Relaxed crystal structures

CrRuO4 (I41md), relaxed in r2SCAN:
{"group": "I4_1md", "cell": {"a": 6.352, "c": 5.978}, "sites": [["Ru", "4a", 0, 0, 0], ["Cr", "4a", 0, 0, 0.4948], ["O", "8b", 0, 0.3044, 0.9971], ["O", "8b", 0, 0.3014, 0.5021]]}

GaRuO4 (P21/c), relaxed in r2SCAN:
{"group": "P2_1/c", "cell": {"a": 5.995, "b": 4.538, "c": 5.451, "beta": 123.27}, "sites": [["Ru", "2a", 0, 0, 0], ["Ga", "2b", 0.5, 0, 0], ["O", "4e", 0.1498, 0.2985, 0.3092], ["O", "4e", 0.6586, 0.307, 0.305]]}
